Relaxed structures from a DFT study of interstitial H near the interface of Si3N4 on the polar faces of GaN

They can include metastable forms and reference structures, such as a clean host or a free molecule. Learned potentials proposed many of the starting structures, and made any amorphous part.

A periodic cell (Ga75H22N146Si50, charge -1), relaxed in r2SCAN:
293
Lattice="11.4786 0 0 -0.4415 11.4701 0 -0.2932 -0.2245 23.9293" pbc="T T T"
H 7.266 10.295 0.029
N 10.151 1.217 0.442
N 0.05 6.695 0.592
N 6.981 1.959 0.813
N 3.833 2.718 0.842
N 9.142 4.375 0.752
N 6.118 4.982 0.778
N 2.179 8.869 0.842
N 10.532 9.646 0.798
N 4.301 11.096 0.783
N 1.687 0.424 0.854
N 0.766 3.543 0.858
N 3.046 5.781 0.896
N 8.307 7.346 0.943
N 5.265 8.078 0.902
N 7.416 10.4 1.021
Ga 8.73 2.495 1.246
Ga 0.401 1.679 1.341
Ga 9.23 10.98 1.323
Ga 6.525 0.268 1.446
Ga 5.682 3.171 1.406
Ga 10.949 4.885 1.403
Ga 4.747 6.259 1.417
Ga 1.782 7.048 1.382
Ga 10.14 7.847 1.358
Ga 0.84 10.179 1.391
Ga 3.37 0.908 1.453
Ga 2.564 4.08 1.462
Ga 7.833 5.549 1.477
Ga 3.922 9.345 1.495
Ga 7.003 8.608 1.559
N 0.352 1.738 3.34
N 8.792 2.498 3.282
N 10.102 7.851 3.327
N 9.218 10.937 3.308
N 6.531 0.194 3.406
N 3.473 0.949 3.41
N 5.651 3.261 3.376
N 2.568 4.002 3.416
N 10.967 4.834 3.355
N 7.869 5.552 3.402
N 4.814 6.319 3.394
N 1.694 7.096 3.373
N 3.91 9.367 3.418
N 0.813 10.122 3.371
N 7.001 8.613 3.468
Ga 1.677 0.454 3.982
Ga 10.09 1.238 3.992
Ga 7.011 1.996 3.955
Ga 3.897 2.737 4.027
Ga 0.796 3.51 3.992
Ga 9.213 4.266 3.977
Ga 6.098 5.029 4.025
Ga 3.022 5.806 3.98
Ga -0.054 6.6 4.018
Ga 8.35 7.335 4.021
Ga 2.122 8.865 4.027
Ga 10.529 9.648 3.98
Ga 7.455 10.427 4.006
Ga 5.229 8.084 4.058
Ga 4.343 11.16 4.056
N 7.006 1.988 5.935
N 9.214 4.275 5.939
N 10.529 9.65 5.944
N 1.688 0.459 5.964
N 10.093 1.224 5.963
N 3.901 2.744 5.983
N 0.809 3.51 5.958
N 6.113 5.033 5.971
N 3.022 5.806 5.953
N -0.066 6.585 5.972
N 8.343 7.347 5.967
N 5.227 8.098 5.997
N 2.131 8.879 5.979
N 7.454 10.416 5.964
N 4.343 11.162 6.004
Ga 6.56 0.211 6.598
Ga 3.445 0.967 6.62
Ga 0.38 1.734 6.622
Ga 8.763 2.494 6.584
Ga 5.672 3.244 6.592
Ga 2.575 4.025 6.598
Ga 10.98 4.789 6.588
Ga 7.885 5.553 6.563
Ga 4.783 6.301 6.6
Ga 1.713 7.087 6.593
Ga 10.104 7.88 6.603
Ga 7.004 8.627 6.578
Ga 3.896 9.374 6.613
Ga 0.809 10.155 6.621
Ga 9.216 10.914 6.611
N 8.76 2.499 8.541
N 5.668 3.239 8.547
N 10.995 4.793 8.546
N 7.882 5.568 8.503
N 1.72 7.091 8.538
N 6.999 8.631 8.524
N 6.549 0.197 8.563
N 3.447 0.969 8.579
N 0.391 1.73 8.6
N 2.579 4.021 8.561
N 4.79 6.292 8.55
N 10.111 7.908 8.555
N 3.894 9.36 8.555
N 0.818 10.151 8.595
N 9.216 10.912 8.575
Ga 9.208 4.304 9.127
Ga -0.051 6.603 9.138
Ga 8.337 7.356 9.121
Ga 5.236 8.086 9.14
Ga 10.088 1.231 9.195
Ga 6.995 1.982 9.188
Ga 3.898 2.753 9.217
Ga 0.835 3.517 9.242
Ga 6.131 5.02 9.157
Ga 3.015 5.803 9.199
Ga 2.136 8.862 9.222
Ga 7.445 10.401 9.189
Ga 4.32 11.145 9.177
Ga 1.708 0.445 9.284
Ga 10.548 9.683 9.285
N 8.349 7.379 11.036
N 10.067 1.247 11.136
N 9.202 4.345 11.052
N 6.146 4.988 11.109
N 3.009 5.806 11.145
N -0.055 6.638 11.059
N 5.25 8.051 11.076
N 4.281 11.098 11.114
N 6.997 1.965 11.156
N 3.899 2.76 11.173
N 0.832 3.53 11.241
N 2.15 8.835 11.179
N 7.433 10.399 11.158
N 1.719 0.431 11.265
N 10.558 9.746 11.32
Ga 6.48 0.161 11.716
Ga 8.778 2.569 11.697
Ga 10.965 4.871 11.654
Ga 7.876 5.626 11.718
Ga 4.801 6.256 11.704
Ga 10.097 7.9 11.733
Ga 7.004 8.591 11.701
Ga 5.671 3.221 11.775
Ga 1.679 7.054 11.817
Ga 3.936 9.287 11.75
Ga 3.491 0.967 11.867
Ga 0.355 1.714 11.854
Ga 2.608 4.056 11.927
Ga 9.131 11.004 11.871
Ga 0.934 10.107 12.011
H 3.743 1.116 13.443
H 0.213 1.523 13.391
N 6.113 0.006 13.548
N 8.954 2.955 13.547
N 10.8 5.202 13.585
N 8.088 5.777 13.634
N 5.021 6.107 13.598
N 10.004 7.821 13.629
N 6.993 8.285 13.589
N 1.408 7.128 13.739
N 4.067 8.684 13.739
N 2.959 4.282 13.798
N 9.037 -0.005 13.93
N 5.588 3.137 13.863
H -0.008 4.538 14.006
N 1.578 9.815 13.952
H 6.56 3.389 14.08
Si 9.158 4.575 14.084
H 4.269 9.62 14.125
Si 8.408 7.421 14.152
Si 5.505 7.614 14.192
Si -0.212 6.838 14.269
Si 4.564 4.654 14.355
H 0.461 2.664 14.455
Si 2.392 8.335 14.482
H 9.337 10.969 14.48
Si 5.618 1.336 14.583
Si 6.971 11.177 14.617
Si 8.851 1.717 14.708
N 0.562 3.406 15.152
Si 0.907 10.599 15.246
N 7.273 1.377 15.278
Si 2.185 3.913 15.271
N 1.536 0.806 15.495
N 9.212 4.326 15.75
N 10.682 10.648 15.662
N 3.379 2.741 15.843
N 4.671 0.464 15.899
N 10.114 1.838 15.899
N 5.703 7.656 15.898
N 8.475 7.855 15.856
N 6.602 10.179 15.925
N -0.382 6.785 16.014
N 4.72 4.835 16.081
Si 10.625 3.461 16.179
N 2.815 8.04 16.165
Si -0.088 0.805 16.275
Si 3.034 1.178 16.273
H 9.048 5.111 16.368
N 1.964 5.261 16.399
Si 7.047 8.592 16.442
Si 9.809 7.576 16.904
Si 4.386 7.93 16.897
N 1.296 10.021 16.883
Si 5.282 10.871 16.924
Si 4.551 3.345 16.978
H 6.447 2.072 17.082
Si 3.461 5.397 17.205
Si 0.51 5.756 17.161
Si -0.357 10.195 17.286
N 4.253 9.582 17.518
N 11.088 4.211 17.615
Si 2.517 9.166 17.604
N 5.707 2.37 17.722
H 6.831 6.022 17.834
N 2.609 1.344 17.919
N 10.303 8.918 17.923
N -0.13 0.314 17.989
N 9.407 6.427 18.095
N 4.094 6.699 18.092
N 7.085 8.777 18.148
N 6.846 0.129 18.177
N 3.508 4 18.191
H 2.06 0.606 18.335
N 0.61 6.758 18.586
H 8.727 2.149 18.717
Si 7.935 5.981 18.808
Si 2.696 2.719 18.934
Si 7.371 10.37 18.881
N 9.666 2.206 19.101
Si 10.08 3.888 19.064
Si 5.899 1.288 19.168
N 2.12 8.853 19.331
Si 10.378 0.684 19.409
N 8.378 4.426 19.366
Si 10.58 6.512 19.39
N 8.983 10.677 19.481
Si 10.114 9.3 19.629
Si 6.502 8.133 19.713
Si 4.294 6.279 19.824
N 4.978 -0.075 19.96
N 1.335 3.02 19.96
Si 1.607 7.272 19.955
N 3.872 2.283 20.086
N 10.961 4.973 20.077
N 5.444 4.904 20.175
N 2.591 5.871 20.236
N 7.495 6.872 20.238
N 9.891 7.785 20.304
N 4.895 7.93 20.268
N 6.638 9.758 20.314
N 6.429 2.473 20.387
N 2.148 0.328 20.507
Si 7.158 4.034 20.494
Si 1.179 4.654 20.597
N -0.021 9.892 20.57
Si 1.718 10.069 20.578
Si 3.779 0.738 20.802
Si 4.92 3.372 20.765
Si 4.774 9.733 20.807
N 11.003 0.906 21.114
Si 1.132 1.605 21.075
H -0.381 10.715 21.077
Si 8.689 7.393 21.466
H 0.145 8.198 21.52
N 0.696 7.344 21.552
N 3.13 9.875 21.679
Si 7.244 10.094 21.918
N 8.35 0.268 22.126
N 7.395 4.311 22.217
N 0.886 4.83 22.276
N 9.511 6.079 22.343
N 8.195 8.761 22.324
H 7.551 0.844 22.415
N 4.519 3.634 22.418
N 5.518 10.145 22.407
N 4.064 0.945 22.478
Si 9.791 1.226 22.47
N 10.048 2.948 22.459
N 1.644 2.31 22.558
H 5.494 6.116 22.582
Si -0.183 6.159 22.672
Si 9.067 4.406 22.897
Si 3.393 2.416 23.047
Si 0.291 3.425 23.045
Si 5.808 4.718 22.952
Si 4.04 10.831 22.96
H 10.634 4.665 23.464
H 1.932 8.631 23.749
H 10.171 9.397 23.706
H 5.01 7.906 23.812
H 7.969 7.251 23.858

A periodic cell (Ga75H22N146Si50, charge +1), relaxed in r2SCAN:
293
Lattice="11.4786 0 0 -0.4415 11.4701 0 -0.2932 -0.2245 23.9293" pbc="T T T"
H 7.334 10.261 0.049
N 0.006 6.619 0.545
N 9.16 4.386 0.678
N 1.626 0.436 0.845
N 6.937 1.968 0.828
N 3.784 2.713 0.815
N 0.703 3.529 0.799
N 6.099 4.978 0.758
N 2.117 8.864 0.832
N 10.473 9.644 0.842
N 4.271 11.094 0.768
N 3.014 5.771 0.855
N 8.271 7.353 0.923
N 5.218 8.075 0.889
N 10.024 1.201 0.955
N 7.384 10.382 1.05
Ga 3.321 0.895 1.445
Ga 8.725 2.546 1.4
Ga 5.575 3.226 1.436
Ga 10.933 4.871 1.415
Ga 4.704 6.264 1.414
Ga 1.749 7.032 1.371
Ga 10.106 7.829 1.359
Ga 0.788 10.185 1.404
Ga 6.468 0.189 1.485
Ga 0.374 1.671 1.451
Ga 2.52 4.085 1.451
Ga 7.82 5.564 1.455
Ga 3.868 9.335 1.485
Ga 6.949 8.587 1.573
Ga 9.168 10.883 1.556
N 8.72 2.517 3.347
N 10.935 4.817 3.336
N 10.076 7.835 3.323
N 6.503 0.203 3.407
N 3.437 0.943 3.396
N 0.325 1.739 3.404
N 5.619 3.247 3.361
N 2.53 3.995 3.393
N 7.844 5.547 3.374
N 4.78 6.307 3.378
N 1.662 7.085 3.352
N 3.878 9.363 3.405
N 0.777 10.12 3.378
N 6.961 8.603 3.474
N 9.173 10.898 3.463
Ga 1.652 0.44 4.024
Ga 10.053 1.234 4.05
Ga 6.957 1.993 4.029
Ga 3.853 2.727 4.035
Ga 0.774 3.509 4.03
Ga 9.178 4.285 4.019
Ga 6.073 5.031 4.025
Ga 2.99 5.798 3.986
Ga -0.08 6.59 4.024
Ga 8.321 7.332 4.03
Ga 2.091 8.858 4.029
Ga 10.517 9.614 4.043
Ga 5.189 8.073 4.065
Ga 7.397 10.403 4.076
Ga 4.3 11.153 4.065
N 2.999 5.797 5.944
N 1.666 0.45 5.983
N 10.065 1.225 5.995
N 6.973 1.982 5.966
N 3.876 2.739 5.976
N 0.787 3.51 5.973
N 9.193 4.277 5.954
N 6.091 5.026 5.958
N -0.088 6.575 5.965
N 8.32 7.341 5.964
N 5.2 8.089 5.993
N 2.109 8.871 5.973
N 10.514 9.635 5.982
N 7.413 10.408 6.003
N 4.316 11.157 6
Ga 6.524 0.202 6.636
Ga 3.423 0.963 6.639
Ga 0.36 1.729 6.648
Ga 8.737 2.495 6.614
Ga 5.64 3.246 6.613
Ga 2.555 4.022 6.615
Ga 10.961 4.788 6.612
Ga 7.858 5.553 6.578
Ga 4.759 6.294 6.605
Ga 1.692 7.08 6.598
Ga 10.082 7.864 6.624
Ga 6.976 8.611 6.599
Ga 3.872 9.366 6.62
Ga 9.191 10.903 6.633
Ga 0.795 10.144 6.651
N 7.864 5.565 8.506
N 4.776 6.287 8.545
N 1.707 7.084 8.534
N 6.985 8.621 8.531
N 6.529 0.193 8.581
N 3.433 0.967 8.586
N 0.379 1.726 8.611
N 8.743 2.498 8.554
N 5.649 3.238 8.552
N 2.566 4.016 8.565
N 10.981 4.789 8.554
N 10.098 7.897 8.564
N 3.882 9.356 8.552
N 0.809 10.147 8.61
N 9.202 10.906 8.583
Ga 9.193 4.304 9.137
Ga -0.061 6.598 9.148
Ga 8.324 7.35 9.134
Ga 5.222 8.08 9.147
Ga 10.074 1.226 9.205
Ga 6.976 1.98 9.2
Ga 3.884 2.749 9.231
Ga 6.116 5.018 9.166
Ga 3.004 5.798 9.203
Ga 2.128 8.852 9.226
Ga 7.431 10.393 9.197
Ga 4.301 11.138 9.192
Ga 1.697 0.443 9.301
Ga 0.824 3.513 9.254
Ga 10.535 9.676 9.295
N 8.347 7.377 11.043
N 10.061 1.245 11.138
N 9.195 4.347 11.053
N 6.141 4.986 11.109
N 3.008 5.801 11.142
N -0.056 6.634 11.062
N 5.249 8.049 11.076
N 4.271 11.092 11.121
N 6.987 1.961 11.157
N 3.893 2.757 11.179
N 0.828 3.529 11.245
N 2.152 8.824 11.173
N 7.429 10.394 11.155
N 1.716 0.432 11.281
N 10.556 9.743 11.319
Ga 6.476 0.153 11.71
Ga 8.769 2.569 11.687
Ga 10.959 4.868 11.653
Ga 7.869 5.625 11.722
Ga 4.799 6.256 11.701
Ga 10.097 7.897 11.733
Ga 7.002 8.59 11.703
Ga 5.667 3.22 11.776
Ga 1.681 7.047 11.815
Ga 3.934 9.28 11.755
Ga 3.491 0.966 11.877
Ga 0.345 1.715 11.857
Ga 2.606 4.056 11.927
Ga 9.127 11 11.867
Ga 0.937 10.096 11.996
H 0.181 1.546 13.394
N 6.115 -0.013 13.539
H 3.799 1.135 13.452
N 8.941 2.96 13.532
N 10.804 5.195 13.585
N 8.093 5.782 13.636
N 5.038 6.109 13.589
N 10.02 7.816 13.628
N 7.009 8.292 13.591
N 1.424 7.111 13.739
N 4.091 8.671 13.738
N 2.972 4.29 13.794
N 9.038 -0.011 13.907
N 5.6 3.14 13.856
N 1.636 9.796 13.91
H 0.001 4.534 13.994
H 6.575 3.389 14.067
Si 9.156 4.573 14.076
Si 8.423 7.424 14.144
H 4.285 9.612 14.117
Si 5.526 7.611 14.189
Si 4.583 4.658 14.341
Si -0.197 6.83 14.259
H 0.48 2.695 14.423
H 9.347 10.962 14.443
Si 2.421 8.315 14.466
Si 5.619 1.33 14.554
Si 6.977 11.167 14.601
Si 8.847 1.712 14.676
N 0.588 3.401 15.158
Si 0.976 10.598 15.186
N 7.277 1.37 15.258
Si 2.21 3.919 15.267
N 1.597 0.809 15.418
N 10.74 10.639 15.56
N 9.214 4.317 15.743
N 10.13 1.833 15.845
N 3.414 2.761 15.839
N 4.688 0.469 15.889
N 5.723 7.651 15.901
N 8.495 7.864 15.851
N 6.617 10.177 15.919
N -0.362 6.778 16.008
Si -0.039 0.811 16.131
N 4.749 4.86 16.067
Si 3.066 1.192 16.243
Si 10.633 3.456 16.152
N 2.836 8.031 16.162
H 9.063 5.114 16.348
N 1.985 5.252 16.414
Si 7.064 8.592 16.434
N 1.335 10.043 16.842
Si 9.836 7.587 16.88
Si 4.409 7.941 16.895
Si 5.297 10.876 16.901
H 6.464 2.056 17.029
Si 4.599 3.367 16.955
Si 0.526 5.751 17.15
Si 3.495 5.415 17.192
Si -0.327 10.202 17.192
N 4.271 9.591 17.514
N 11.081 4.207 17.598
Si 2.537 9.175 17.576
N 5.756 2.384 17.693
N -0.082 0.346 17.839
H 6.825 6.071 17.836
N 2.625 1.378 17.885
N 10.362 8.93 17.891
N 6.882 0.139 18.146
N 9.418 6.453 18.085
N 4.102 6.718 18.103
N 7.109 8.779 18.147
N 3.581 4.028 18.187
H 2.112 0.627 18.319
H 8.703 2.188 18.516
N 0.622 6.743 18.591
Si 7.942 6.028 18.79
Si 7.406 10.381 18.843
Si 2.74 2.76 18.886
N 9.576 2.213 19.044
Si 10.051 3.92 19.013
Si 5.954 1.3 19.129
Si 10.406 0.705 19.167
N 8.36 4.46 19.34
N 2.121 8.862 19.316
Si 10.579 6.526 19.375
N 9.034 10.705 19.37
Si 10.152 9.323 19.592
Si 6.543 8.167 19.725
Si 4.302 6.321 19.826
N 5.034 -0.046 19.94
N 1.38 3.096 19.904
Si 1.619 7.286 19.933
N 3.85 2.302 20.094
N 10.933 4.977 20.065
N 5.439 4.934 20.189
N 2.592 5.895 20.28
N 7.519 6.886 20.251
N 9.913 7.808 20.302
N 4.934 7.969 20.272
N 6.714 9.801 20.315
N 6.422 2.508 20.356
Si 7.104 4.086 20.423
N 2.197 0.335 20.454
Si 1.152 4.683 20.591
N -0.001 9.922 20.569
Si 1.748 10.084 20.554
Si 4.907 3.383 20.744
Si 3.824 0.745 20.777
N 11.066 1.051 20.786
Si 4.844 9.777 20.799
Si 1.197 1.649 20.918
H -0.372 10.73 21.073
Si 8.707 7.415 21.472
H 0.157 8.227 21.528
N 0.701 7.364 21.564
Si 9.682 1.43 21.738
N 3.174 9.904 21.654
Si 7.345 10.193 21.914
N 8.598 0.268 22.119
N 7.332 4.32 22.18
N 0.755 4.802 22.309
N 8.211 8.771 22.343
N 10.067 2.982 22.449
N 4.5 3.642 22.405
N 9.54 6.022 22.355
N 5.579 10.206 22.401
N 4.101 0.957 22.465
N 1.654 2.274 22.473
Si -0.17 6.223 22.643
H 5.459 6.153 22.579
Si 8.931 4.401 22.827
Si 5.75 4.751 22.93
Si 4.071 10.835 22.938
Si 3.398 2.406 23.015
Si 0.361 3.304 23.001
H 6.644 1.697 23.733
H 1.873 8.638 23.739
H 7.928 7.305 23.842
H 4.975 7.905 23.798
H 10.035 9.453 23.756
H 9.616 0.808 23.883

A periodic cell (Ga75H22N146Si50, net moment 1 μB), relaxed in r2SCAN:
293
Lattice="11.4786 0 0 -0.4415 11.4701 0 -0.2932 -0.2245 23.9293" pbc="T T T"
H 7.407 10.308 0.066
N 0.015 6.632 0.549
N 9.166 4.411 0.703
N 6.959 1.977 0.831
N 3.798 2.72 0.823
N 0.735 3.552 0.833
N 6.104 4.984 0.766
N 2.13 8.874 0.848
N 4.279 11.101 0.776
N 1.64 0.45 0.873
N 3.028 5.784 0.871
N 8.278 7.365 0.937
N 5.231 8.083 0.901
N 10.487 9.656 0.856
N 10.053 1.228 0.961
N 7.403 10.4 1.07
Ga 8.668 2.529 1.381
Ga 5.648 3.177 1.414
Ga 10.935 4.871 1.429
Ga 4.725 6.264 1.418
Ga 1.759 7.04 1.377
Ga 10.114 7.839 1.364
Ga 0.802 10.198 1.417
Ga 6.507 0.274 1.459
Ga 3.342 0.907 1.455
Ga 0.39 1.694 1.471
Ga 2.551 4.091 1.464
Ga 7.821 5.569 1.465
Ga 3.887 9.35 1.495
Ga 6.961 8.611 1.577
Ga 9.186 10.917 1.559
N 10.087 7.845 3.332
N 6.513 0.197 3.421
N 3.451 0.951 3.411
N 0.344 1.75 3.425
N 8.749 2.524 3.37
N 5.622 3.265 3.379
N 2.545 4.006 3.411
N 10.947 4.829 3.353
N 7.852 5.556 3.389
N 4.792 6.319 3.389
N 1.672 7.094 3.363
N 3.887 9.369 3.417
N 0.789 10.129 3.393
N 6.974 8.612 3.482
N 9.19 10.912 3.471
Ga 1.669 0.451 4.029
Ga 6.97 2 4.001
Ga 3.873 2.739 4.038
Ga 0.788 3.522 4.037
Ga 9.187 4.287 4.021
Ga 6.079 5.032 4.027
Ga 3.004 5.808 3.988
Ga -0.071 6.599 4.029
Ga 8.329 7.339 4.031
Ga 2.103 8.866 4.034
Ga 10.525 9.625 4.046
Ga 10.066 1.251 4.057
Ga 5.202 8.083 4.067
Ga 7.407 10.417 4.074
Ga 4.321 11.162 4.066
N 1.676 0.456 5.994
N 10.078 1.231 6.009
N 6.982 1.988 5.965
N 3.883 2.746 5.989
N 0.797 3.519 5.985
N 9.202 4.287 5.966
N 6.1 5.035 5.969
N 3.008 5.806 5.953
N -0.079 6.583 5.975
N 8.329 7.349 5.972
N 5.21 8.097 6
N 2.118 8.877 5.982
N 10.523 9.641 5.989
N 7.426 10.413 6.01
N 4.325 11.163 6.01
Ga 6.535 0.212 6.629
Ga 3.434 0.969 6.64
Ga 8.742 2.501 6.609
Ga 5.652 3.25 6.607
Ga 2.565 4.029 6.617
Ga 10.968 4.795 6.615
Ga 7.866 5.56 6.579
Ga 4.769 6.302 6.606
Ga 1.7 7.086 6.6
Ga 10.09 7.871 6.626
Ga 6.985 8.62 6.599
Ga 3.882 9.374 6.621
Ga 9.201 10.911 6.634
Ga 0.37 1.737 6.65
Ga 0.804 10.151 6.651
N 7.87 5.571 8.512
N 1.712 7.089 8.539
N 6.99 8.626 8.536
N 6.535 0.197 8.582
N 3.44 0.971 8.592
N 0.386 1.732 8.618
N 8.748 2.503 8.558
N 5.656 3.243 8.555
N 2.572 4.022 8.571
N 10.987 4.794 8.561
N 4.782 6.292 8.551
N 10.103 7.903 8.57
N 3.888 9.36 8.558
N 0.815 10.151 8.615
N 9.208 10.91 8.59
Ga 9.198 4.308 9.136
Ga -0.056 6.603 9.149
Ga 8.328 7.355 9.135
Ga 5.228 8.085 9.147
Ga 10.08 1.231 9.203
Ga 6.982 1.984 9.197
Ga 3.891 2.754 9.229
Ga 6.121 5.022 9.164
Ga 3.009 5.804 9.203
Ga 2.133 8.857 9.226
Ga 7.436 10.399 9.196
Ga 4.308 11.143 9.19
Ga 1.704 0.448 9.3
Ga 0.83 3.518 9.255
Ga 10.541 9.681 9.295
N 8.348 7.379 11.046
N 10.064 1.247 11.139
N 9.198 4.35 11.055
N 6.144 4.988 11.111
N 3.011 5.805 11.145
N -0.054 6.638 11.065
N 5.251 8.051 11.078
N 4.274 11.095 11.123
N 6.99 1.963 11.159
N 3.897 2.759 11.18
N 2.155 8.826 11.174
N 7.431 10.397 11.158
N 1.72 0.434 11.282
N 0.831 3.532 11.25
N 10.559 9.746 11.321
Ga 6.478 0.157 11.712
Ga 8.771 2.571 11.684
Ga 10.961 4.871 11.655
Ga 7.871 5.627 11.723
Ga 4.802 6.258 11.702
Ga 10.097 7.901 11.732
Ga 7.003 8.593 11.703
Ga 5.67 3.222 11.776
Ga 1.682 7.05 11.814
Ga 3.936 9.283 11.754
Ga 3.494 0.968 11.877
Ga 0.348 1.716 11.857
Ga 2.61 4.058 11.925
Ga 9.129 11.003 11.867
Ga 0.94 10.099 11.995
H 0.187 1.538 13.393
N 6.114 -0.008 13.543
H 3.796 1.136 13.452
N 8.936 2.962 13.53
N 10.8 5.201 13.586
N 8.091 5.782 13.639
N 5.04 6.108 13.59
N 10.013 7.821 13.627
N 7.005 8.293 13.592
N 1.418 7.113 13.738
N 4.089 8.669 13.737
N 2.979 4.291 13.79
N 9.034 -0.012 13.907
N 5.603 3.139 13.858
N 1.638 9.795 13.906
H -0.001 4.54 13.996
H 6.578 3.385 14.069
Si 9.155 4.572 14.078
Si 8.417 7.425 14.146
H 4.281 9.61 14.119
Si 5.522 7.612 14.19
Si 4.587 4.657 14.343
Si -0.204 6.837 14.258
H 0.491 2.687 14.415
H 9.345 10.962 14.442
Si 2.418 8.313 14.466
Si 5.619 1.332 14.561
Si 6.975 11.169 14.606
Si 8.849 1.712 14.673
N 0.593 3.403 15.139
Si 0.969 10.588 15.183
N 7.279 1.371 15.263
Si 2.211 3.924 15.259
N 1.59 0.798 15.417
N 10.733 10.624 15.55
N 9.218 4.308 15.744
N 10.147 1.831 15.819
N 3.406 2.757 15.832
N 4.68 0.467 15.889
N 5.715 7.651 15.9
N 8.484 7.862 15.851
N 6.609 10.178 15.922
N -0.368 6.795 16.005
Si -0.045 0.794 16.132
Si 10.647 3.453 16.146
N 4.747 4.853 16.069
Si 3.055 1.191 16.243
N 2.831 8.028 16.159
H 9.07 5.104 16.351
N 1.988 5.268 16.392
Si 7.055 8.591 16.437
N 1.322 10.021 16.831
Si 9.82 7.58 16.885
Si 4.4 7.936 16.896
Si 5.285 10.873 16.906
H 6.452 2.056 17.048
Si 4.583 3.362 16.957
Si 0.532 5.768 17.137
Si 3.488 5.413 17.188
Si -0.338 10.182 17.185
N 4.258 9.586 17.513
N -0.371 4.241 17.57
Si 2.526 9.17 17.58
N 5.733 2.378 17.7
N -0.086 0.314 17.834
H 6.818 6.054 17.833
N 2.6 1.376 17.881
N 10.328 8.931 17.892
N 9.405 6.44 18.084
N 4.094 6.713 18.101
N 7.09 8.776 18.147
N 6.844 0.133 18.158
N 3.553 4.023 18.179
H 2.074 0.63 18.308
H 8.719 2.204 18.385
N 0.616 6.758 18.582
N 9.639 2.235 18.816
Si 7.929 6.002 18.795
Si 2.724 2.752 18.893
Si 7.375 10.38 18.853
Si 10.062 3.926 18.966
Si 10.388 0.724 19.142
Si 5.902 1.293 19.143
N 8.363 4.436 19.333
N 2.101 8.872 19.318
Si 10.576 6.525 19.37
N 8.999 10.723 19.383
Si 10.121 9.331 19.594
Si 6.523 8.148 19.719
Si 4.296 6.295 19.827
N 4.989 -0.072 19.944
N 1.377 3.091 19.919
Si 1.612 7.289 19.933
N 10.933 4.97 20.05
N 3.869 2.281 20.063
N 5.439 4.915 20.175
N 7.51 6.875 20.244
N 2.581 5.893 20.272
N 9.902 7.807 20.293
N 4.913 7.949 20.27
N 6.681 9.778 20.314
N 6.407 2.481 20.366
Si 7.137 4.03 20.445
N 2.149 0.345 20.462
Si 1.145 4.68 20.601
N -0.04 9.94 20.571
Si 1.712 10.092 20.56
Si 4.904 3.376 20.745
Si 3.783 0.736 20.781
N 10.982 1.089 20.782
Si 4.792 9.753 20.798
Si 1.135 1.65 20.942
H -0.409 10.767 21.049
Si 8.706 7.388 21.465
H 0.14 8.229 21.515
Si 9.495 1.651 21.571
N 0.693 7.373 21.552
N 3.134 9.898 21.66
Si 7.275 10.102 21.927
N 8.458 0.271 22.197
N 7.35 4.318 22.186
N 0.767 4.817 22.316
N 8.203 8.742 22.334
N 4.489 3.64 22.398
N 9.546 6.034 22.356
N 5.535 10.164 22.401
N 4.065 0.947 22.46
N 1.637 2.278 22.485
N 10.108 3.035 22.522
H 7.676 0.801 22.608
H 5.464 6.127 22.571
Si -0.164 6.232 22.65
Si 8.951 4.409 22.856
Si 5.76 4.728 22.942
Si 3.395 2.404 23.028
Si 0.36 3.322 23.033
Si 4.047 10.837 22.953
H 4.986 7.915 23.811
H 1.886 8.653 23.754
H 10.065 9.47 23.769
H 9.72 0.874 23.881
H 7.935 7.302 23.855
